Relaxed structures: Pm-3n Nb3Au(100) on I41/amd TiO2(112)

1 cell of Nb3Au(100) on 1 of TiO2(112), with [001] along [1-10]; the film is strained by +4.9% and +2.9% in the plane and −2.5% along its normal. The learned potential PET-MAD placed the film on the substrate, for up to three pairs of terminations. DFT then relaxed up to 6 Å on each side of the interface, with the rest of the substrate held and the rest of the film rigid, and the same atoms of each slab alone.

The interface (5 Au, 15 Nb, 32 O and 16 Ti atoms), relaxed in r2SCAN+rVV10:
68
Lattice="5.3533 0 0 0 5.4594 0 0 0 43.2" pbc="T T F"
O 5.276 2.22 6.715
O 4.09 4.95 6.716
Ti 4.228 1.005 7.702
Ti 5.136 3.733 7.701
O 0.067 0.151 8.695
O 3.947 2.88 8.696
O 2.679 0.786 8.957
O 1.334 3.515 8.958
Ti 2.595 2.453 9.984
Ti 1.419 5.182 9.981
O 1.326 1.464 10.949
O 2.688 4.193 10.951
O 3.99 2.121 11.334
O 0.023 4.851 11.333
Ti 0 1.102 12.295
Ti 4.015 3.832 12.295
O 4.015 0.102 13.268
O 0 2.831 13.268
O 1.338 0.79 13.655
O 2.677 3.52 13.655
Ti 1.338 2.519 14.628
Ti 2.677 5.249 14.628
O 2.677 1.519 15.601
O 1.338 4.249 15.601
O 0 2.208 15.988
O 4.015 4.937 15.988
Ti 4.015 1.207 16.961
Ti 0 3.937 16.961
O 0 0.207 17.934
O 4.015 2.937 17.934
O 2.677 0.895 18.321
O 1.338 3.625 18.321
Ti 2.677 2.625 19.294
Ti 1.338 5.354 19.294
O 1.278 1.633 20.228
O 2.694 4.352 20.277
O 3.95 2.247 20.709
O 5.349 5.011 20.665
Ti 5.32 1.293 21.589
Ti 4.065 4.007 21.633
O 5.292 2.955 22.657
O 4.244 0.165 22.839
O 1.426 1.069 22.823
O 2.693 3.731 22.94
Ti 2.501 5.45 23.845
Ti 1.455 2.73 23.865
O 0.914 4.48 24.635
O 3.229 1.636 24.664
Nb 4.944 0.473 25.187
Nb 2.126 1.627 26.415
Nb 1.974 4.385 26.52
Au 4.755 3.025 26.646
Nb 4.738 0.302 27.753
Au 2.081 0.364 29.033
Nb 0.8 3.139 29.053
Nb 3.388 3.053 29.07
Nb 4.754 0.322 30.353
Nb 2.094 1.706 31.573
Au 4.77 3.057 31.573
Nb 2.089 4.408 31.573
Nb 4.783 0.325 32.885
Au 2.112 0.32 34.036
Nb 0.79 3.048 34.11
Nb 3.416 3.05 34.11
Nb 4.793 0.314 35.484
Nb 2.106 1.625 36.471
Nb 2.094 4.486 36.464
Au 4.777 3.029 36.551

The strained slab of Pm-3n Nb3Au(100) alone (5 Au and 15 Nb atoms), relaxed in r2SCAN+rVV10:
20
Lattice="5.3533 0 0 0 5.4594 0 0 0 25.6" pbc="T T F"
Nb 4.74 0.33 7.221
Au 4.737 3.063 8.137
Nb 2.058 1.664 8.387
Nb 2.059 4.475 8.388
Nb 4.733 0.334 9.58
Nb 0.775 3.07 10.772
Nb 3.338 3.071 10.767
Au 2.056 0.343 10.899
Nb 4.731 0.347 12.175
Nb 2.051 1.725 13.367
Au 4.727 3.077 13.367
Nb 2.046 4.427 13.366
Nb 4.74 0.344 14.678
Au 2.068 0.339 15.83
Nb 0.747 3.068 15.903
Nb 3.372 3.07 15.903
Nb 4.75 0.334 17.277
Nb 2.062 1.644 18.265
Au 4.734 3.049 18.344
Nb 2.05 4.506 18.257

The interface (5 Au, 15 Nb, 32 O and 16 Ti atoms), relaxed in r2SCAN+rVV10:
68
Lattice="5.3533 0 0 0 5.4594 0 0 0 44.8" pbc="T T F"
O 5.276 2.22 7.093
O 4.09 4.95 7.094
Ti 4.228 1.005 8.08
Ti 5.136 3.733 8.079
O 0.067 0.151 9.073
O 3.947 2.88 9.075
O 2.679 0.786 9.335
O 1.334 3.515 9.337
Ti 2.595 2.453 10.362
Ti 1.419 5.182 10.359
O 1.326 1.464 11.328
O 2.688 4.193 11.329
O 3.99 2.121 11.712
O 0.023 4.851 11.711
Ti 0 1.102 12.674
Ti 4.015 3.832 12.674
O 4.015 0.102 13.646
O 0 2.831 13.646
O 1.338 0.79 14.034
O 2.677 3.52 14.034
Ti 1.338 2.519 15.007
Ti 2.677 5.249 15.007
O 2.677 1.519 15.979
O 1.338 4.249 15.979
O 0 2.208 16.367
O 4.015 4.937 16.367
Ti 4.015 1.207 17.339
Ti 0 3.937 17.339
O 0 0.207 18.312
O 4.015 2.937 18.312
O 2.677 0.895 18.7
O 1.338 3.625 18.7
Ti 2.677 2.625 19.672
Ti 1.338 5.354 19.672
O 1.333 1.621 20.654
O 2.663 4.351 20.678
O 3.997 2.295 21.075
O 5.337 5.036 21.052
Ti 0.004 1.28 21.985
Ti 3.991 4.042 21.997
O 5.295 3.004 23.026
O 4.149 0.275 23.131
O 1.465 0.98 23.349
O 2.694 3.784 23.416
Ti 1.343 2.689 24.154
Ti 2.794 0.029 24.425
O 2.096 1.576 25.719
O 1.952 4.26 25.747
Au 4.662 0.196 26.57
Nb 3.453 2.929 26.645
Nb 0.649 2.899 26.743
Nb 2.006 0.193 27.501
Nb 4.739 1.576 29.078
Au 2.113 2.915 29.106
Nb 4.75 4.274 29.066
Nb 2.092 0.18 30.226
Au 4.777 0.186 31.596
Nb 0.746 2.915 31.597
Nb 3.462 2.912 31.596
Nb 2.099 0.186 32.87
Au 2.104 2.912 34.106
Nb 4.78 1.572 34.195
Nb 4.779 4.258 34.189
Nb 2.113 0.179 35.386
Nb 0.793 2.911 36.591
Nb 3.429 2.914 36.586
Au 4.788 0.179 36.787
Nb 2.104 0.177 37.745

The strained slab of Pm-3n Nb3Au(100) alone (5 Au and 15 Nb atoms), relaxed in r2SCAN+rVV10:
20
Lattice="5.3533 0 0 0 5.4594 0 0 0 25.6" pbc="T T F"
Au 4.74 0.169 7.196
Nb 0.694 2.891 7.316
Nb 3.418 2.903 7.318
Nb 2.061 0.143 8.381
Nb 4.726 1.567 9.667
Nb 4.723 4.199 9.665
Au 2.048 2.877 9.762
Nb 2.054 0.15 10.91
Au 4.729 0.156 12.213
Nb 0.698 2.885 12.214
Nb 3.414 2.882 12.213
Nb 2.051 0.156 13.488
Au 2.056 2.881 14.724
Nb 4.731 1.541 14.813
Nb 4.731 4.228 14.807
Nb 2.065 0.149 16.003
Nb 0.744 2.881 17.209
Nb 3.381 2.884 17.203
Au 4.74 0.149 17.404
Nb 2.056 0.147 18.363
